Relaxed structures from a DFT study of SiH(NMe2)3 adsorbed on bare Cu2O(111)

They can include metastable forms and reference structures, such as a clean host or a free molecule. Learned potentials proposed many of the starting structures, and made any amorphous part.

A slab (C6Cu64H19N3O32Si), relaxed in r2SCAN+rVV10 with the first 48 atoms held:
125
Lattice="11.9648 0 0 -5.9824 10.3618 0 0 0 30" pbc="T T F"
O 3.5 1.739 5
O 9.482 1.739 5
O 0.509 6.92 5
O 6.491 6.92 5
Cu -1.04 2.603 5.627
Cu 4.942 2.603 5.627
Cu -4.031 7.784 5.627
Cu 1.951 7.784 5.627
Cu 3.378 0.077 5.687
Cu 9.361 0.077 5.687
Cu 2.124 2.662 5.716
Cu 8.107 2.662 5.716
Cu 0.387 5.258 5.687
Cu 6.369 5.258 5.687
Cu -0.867 7.843 5.716
Cu 5.116 7.843 5.716
O 0.505 3.472 6.111
O 6.487 3.472 6.111
O -2.486 8.653 6.111
O 3.496 8.653 6.111
Cu -2.011 4.684 6.224
Cu 3.971 4.684 6.224
Cu -5.002 9.865 6.224
Cu 0.98 9.865 6.224
O -0.15 0.395 7.472
O 5.833 0.395 7.472
O -3.141 5.576 7.472
O 2.841 5.576 7.472
Cu 0.05 3.676 7.914
Cu 6.032 3.676 7.914
Cu -2.941 8.857 7.914
Cu 3.041 8.857 7.914
Cu 1.334 1.229 8.211
Cu 4.325 1.218 8.158
Cu 7.316 1.229 8.211
Cu 10.307 1.218 8.158
Cu -1.658 6.41 8.211
Cu 1.334 6.399 8.158
Cu 4.325 6.41 8.211
Cu 7.316 6.399 8.158
Cu 2.772 3.872 8.253
Cu 8.754 3.872 8.253
Cu -0.219 9.053 8.253
Cu 5.763 9.053 8.253
O 2.842 2.11 8.836
O 8.824 2.11 8.836
O -0.149 7.291 8.836
O 5.833 7.291 8.836
O -0.231 3.76 9.745
O 5.646 3.983 9.707
O 2.638 9.068 9.72
O -3.199 8.989 9.751
Cu 7.255 4.71 10.283
Cu 4.238 9.847 10.267
Cu -1.726 9.979 10.314
Cu -0.179 2.024 10.391
Cu 5.637 2.289 10.442
Cu -1.709 4.629 10.442
Cu 1.215 4.692 10.447
Cu 4.155 4.813 10.43
Cu -3.168 7.249 10.381
Cu -4.699 9.817 10.446
Cu 1.188 10.011 10.389
Cu 2.628 7.369 10.453
Cu 2.751 2.017 10.663
Cu 8.542 2.237 10.662
Cu -0.303 7.166 10.662
Cu 5.561 7.442 10.657
O 11.728 0.294 11.047
O 8.764 5.521 11.046
O 5.704 0.561 11.058
O 2.656 5.65 11.13
Cu 10.484 0.683 12.42
Cu 7.556 5.939 12.436
O 2.697 1.928 12.5
O 8.183 2.468 12.483
O -0.453 7.048 12.5
O 5.203 7.738 12.463
Cu -0.799 10.028 12.641
Cu -0.356 5.21 12.743
Cu 1.085 2.8 12.791
Cu 4.021 3.18 12.813
Cu 3.649 8.674 12.837
Cu 2.72 0.117 12.87
Cu 9.912 2.986 12.873
Cu 6.725 3.528 12.892
Cu 2.308 5.313 12.938
Cu -2.006 7.959 12.927
Cu 0.884 8.248 12.923
Cu 6.931 8.258 12.87
Cu 8.15 0.684 12.971
Cu 5.227 5.96 12.966
O -0.439 3.531 13.44
O 5.237 4.28 13.597
O -3.463 8.814 13.557
O 2.142 9.353 13.594
H 2.038 5.434 14.467
H 2.204 2.164 15.188
H 4.915 7.152 15.218
H -0.757 7.072 15.251
H 3.617 3.209 15.421
H -0.543 5.312 15.356
H 3.278 7.817 15.395
C 2.751 2.769 15.925
C -0.491 6.245 15.927
C 4.085 7.304 15.926
Si 2.117 5.421 16.055
H 0.049 2.799 16.317
H 5.452 4.978 16.369
N 1.904 3.801 16.495
N 3.63 6.043 16.48
N 0.832 6.432 16.495
H 0.859 8.547 16.509
H 3.119 2.095 16.708
H -1.251 6.203 16.716
H 4.445 7.971 16.719
C 0.681 3.276 17.078
C 4.693 5.275 17.104
C 0.983 7.696 17.192
H 0.116 4.075 17.555
H 4.287 4.379 17.571
H 1.968 7.76 17.652
H 0.924 2.528 17.84
H 5.179 5.874 17.881
H 0.229 7.782 17.982

A slab (C6Cu64H19N3O32Si), relaxed in r2SCAN+rVV10 with the first 48 atoms held:
125
Lattice="11.9648 0 0 -5.9824 10.3618 0 0 0 30" pbc="T T F"
O 3.5 1.739 5
O 9.482 1.739 5
O 0.509 6.92 5
O 6.491 6.92 5
Cu -1.04 2.603 5.627
Cu 4.942 2.603 5.627
Cu -4.031 7.784 5.627
Cu 1.951 7.784 5.627
Cu 3.378 0.077 5.687
Cu 9.361 0.077 5.687
Cu 2.124 2.662 5.716
Cu 8.107 2.662 5.716
Cu 0.387 5.258 5.687
Cu 6.369 5.258 5.687
Cu -0.867 7.843 5.716
Cu 5.116 7.843 5.716
O 0.505 3.472 6.111
O 6.487 3.472 6.111
O -2.486 8.653 6.111
O 3.496 8.653 6.111
Cu -2.011 4.684 6.224
Cu 3.971 4.684 6.224
Cu -5.002 9.865 6.224
Cu 0.98 9.865 6.224
O -0.15 0.395 7.472
O 5.833 0.395 7.472
O -3.141 5.576 7.472
O 2.841 5.576 7.472
Cu 0.05 3.676 7.914
Cu 6.032 3.676 7.914
Cu -2.941 8.857 7.914
Cu 3.041 8.857 7.914
Cu 1.334 1.229 8.211
Cu 4.325 1.218 8.158
Cu 7.316 1.229 8.211
Cu 10.307 1.218 8.158
Cu -1.658 6.41 8.211
Cu 1.334 6.399 8.158
Cu 4.325 6.41 8.211
Cu 7.316 6.399 8.158
Cu 2.772 3.872 8.253
Cu 8.754 3.872 8.253
Cu -0.219 9.053 8.253
Cu 5.763 9.053 8.253
O 2.842 2.11 8.836
O 8.824 2.11 8.836
O -0.149 7.291 8.836
O 5.833 7.291 8.836
O 5.727 3.899 9.741
O -3.307 8.961 9.742
O 2.723 9.122 9.723
O -0.167 3.619 9.759
Cu 1.258 4.681 10.303
Cu 7.323 4.67 10.308
Cu -1.789 9.905 10.268
Cu 5.707 2.186 10.443
Cu -1.63 4.513 10.447
Cu 4.23 4.792 10.367
Cu -3.179 7.22 10.372
Cu 2.716 7.395 10.393
Cu 1.229 10 10.379
Cu -0.201 1.927 10.542
Cu 4.229 9.873 10.524
Cu -4.778 9.763 10.553
Cu 2.831 1.857 10.657
Cu 8.717 2.132 10.663
Cu -0.246 7.017 10.653
Cu 5.636 7.275 10.66
O 5.669 0.44 11.018
O -3.093 5.479 11.004
O 2.707 5.652 10.984
O 11.716 0.244 11.349
Cu -0.61 9.604 12.45
O 2.938 1.513 12.478
O 8.596 2.198 12.496
Cu 2.574 4.51 12.48
O -0.282 6.698 12.483
O 5.426 7.26 12.497
Cu 7.859 5.526 12.598
Cu 8.515 0.353 12.729
Cu 3.854 8.211 12.705
Cu 10.339 2.773 12.791
Cu 7.047 3.151 12.832
Cu 1.061 7.907 12.825
Cu 1.424 2.456 12.927
Cu 4.242 2.753 12.888
Cu 0.003 4.926 12.887
Cu 5.462 5.473 12.946
Cu 7.13 7.858 12.889
Cu -3.063 10.069 12.865
Cu -1.821 7.589 12.978
Cu 11.294 0.166 13.175
O 2.362 9.015 13.348
O -0.043 3.261 13.568
O 5.53 3.796 13.589
O -3.284 8.431 13.611
H 6.738 0.536 14.87
H 9.905 2.306 14.98
N 11.287 0.055 15.141
H 6.01 8.422 15.134
H -4.545 10.276 15.075
H 7.562 2.074 15.183
H 4.242 8.581 15.205
H 0.813 1.566 15.306
C 0.673 0.518 15.572
C 7.31 1.106 15.62
C 5.183 8.998 15.56
H 1.776 8.779 15.828
Si 10.014 1.148 15.888
N 8.505 0.375 16.015
H -0.387 3.363 16.444
H 6.653 1.284 16.481
C 2.178 9.452 16.596
H 0.787 0.406 16.657
H 5.245 8.911 16.654
H 3.037 8.972 17.059
N 10.586 1.766 17.378
C -0.476 2.9 17.43
H 1.414 9.585 17.373
H 0.532 2.615 17.761
H -0.856 3.655 18.129
H 9.589 0.376 18.585
C 10.358 1.145 18.664
H 11.269 0.682 19.071
H 10.013 1.887 19.395

A slab (C6Cu64H19N3O32Si), relaxed in r2SCAN+rVV10 with the first 48 atoms held:
125
Lattice="11.9648 0 0 -5.9824 10.3618 0 0 0 30" pbc="T T F"
O 3.5 1.739 5
O 9.482 1.739 5
O 0.509 6.92 5
O 6.491 6.92 5
Cu -1.04 2.603 5.627
Cu 4.942 2.603 5.627
Cu -4.031 7.784 5.627
Cu 1.951 7.784 5.627
Cu 3.378 0.077 5.687
Cu 9.361 0.077 5.687
Cu 2.124 2.662 5.716
Cu 8.107 2.662 5.716
Cu 0.387 5.258 5.687
Cu 6.369 5.258 5.687
Cu -0.867 7.843 5.716
Cu 5.116 7.843 5.716
O 0.505 3.472 6.111
O 6.487 3.472 6.111
O -2.486 8.653 6.111
O 3.496 8.653 6.111
Cu -2.011 4.684 6.224
Cu 3.971 4.684 6.224
Cu -5.002 9.865 6.224
Cu 0.98 9.865 6.224
O -0.15 0.395 7.472
O 5.833 0.395 7.472
O -3.141 5.576 7.472
O 2.841 5.576 7.472
Cu 0.05 3.676 7.914
Cu 6.032 3.676 7.914
Cu -2.941 8.857 7.914
Cu 3.041 8.857 7.914
Cu 1.334 1.229 8.211
Cu 4.325 1.218 8.158
Cu 7.316 1.229 8.211
Cu 10.307 1.218 8.158
Cu -1.658 6.41 8.211
Cu 1.334 6.399 8.158
Cu 4.325 6.41 8.211
Cu 7.316 6.399 8.158
Cu 2.772 3.872 8.253
Cu 8.754 3.872 8.253
Cu -0.219 9.053 8.253
Cu 5.763 9.053 8.253
O 2.842 2.11 8.836
O 8.824 2.11 8.836
O -0.149 7.291 8.836
O 5.833 7.291 8.836
O -0.13 3.732 9.73
O 5.733 3.92 9.73
O -3.248 8.96 9.746
O 2.601 9.086 9.7
Cu 1.327 4.731 10.328
Cu 7.327 4.667 10.322
Cu -1.78 9.96 10.309
Cu -0.196 2.005 10.421
Cu -1.613 4.562 10.448
Cu 4.247 4.788 10.403
Cu -3.158 7.223 10.385
Cu 2.681 7.382 10.414
Cu -4.754 9.786 10.434
Cu 4.122 9.846 10.438
Cu 1.168 10.025 10.403
Cu 5.707 2.228 10.459
Cu 2.783 1.947 10.671
Cu 8.765 2.143 10.682
Cu -0.301 7.054 10.683
Cu 5.595 7.284 10.661
O -3.097 5.483 11.011
O 11.665 0.265 11.065
O 5.653 0.51 11.086
O 2.769 5.668 11.067
O 2.729 1.79 12.515
O 8.794 2.241 12.532
O -0.433 6.758 12.538
O 5.371 7.288 12.5
Cu -0.665 9.696 12.521
Cu 1.034 2.735 12.633
Cu -1.343 2.855 12.562
Cu -0.07 4.87 12.611
Cu 7.875 5.602 12.608
Cu 8.533 0.411 12.734
Cu 2.394 4.713 12.665
Cu 3.793 8.24 12.718
Cu -3.129 10.31 12.742
Cu 4.161 2.91 12.833
Cu 7.191 3.147 12.806
Cu 0.955 7.945 12.845
Cu 7.078 7.925 12.825
Cu -0.048 0.317 12.882
Cu 5.488 5.491 12.915
Cu -1.949 7.725 12.982
O 2.289 9.069 13.307
O 5.615 3.783 13.46
O -3.397 8.677 13.552
H -4.695 9.717 14.597
O -5.466 10.322 14.655
H 10.178 2.888 14.898
H 9.423 1.31 15.178
H 3.98 7.646 15.233
H 5.728 7.852 15.415
C 9.931 2.141 15.672
C 4.769 7.971 15.926
H 2.556 0.808 15.956
H 0.27 3.482 16.137
Si 11.777 0.135 16.197
N 4.56 9.347 16.335
H 2.457 9.377 16.255
N -0.839 1.693 16.36
H 9.226 2.614 16.369
H 4.761 7.291 16.789
C 2.505 0.305 16.923
C -0.08 2.796 16.922
H -2.759 9.838 16.911
C 3.272 9.55 16.969
N -4.822 10.187 17.191
H 9.173 0.204 17.353
H 0.785 2.425 17.47
H -0.703 3.372 17.617
H 2.835 1.021 17.688
H 3.139 8.857 17.81
C -4.968 9.606 18.51
H -4.265 8.776 18.648
H 5.985 9.22 18.641
H -4.775 10.341 19.304
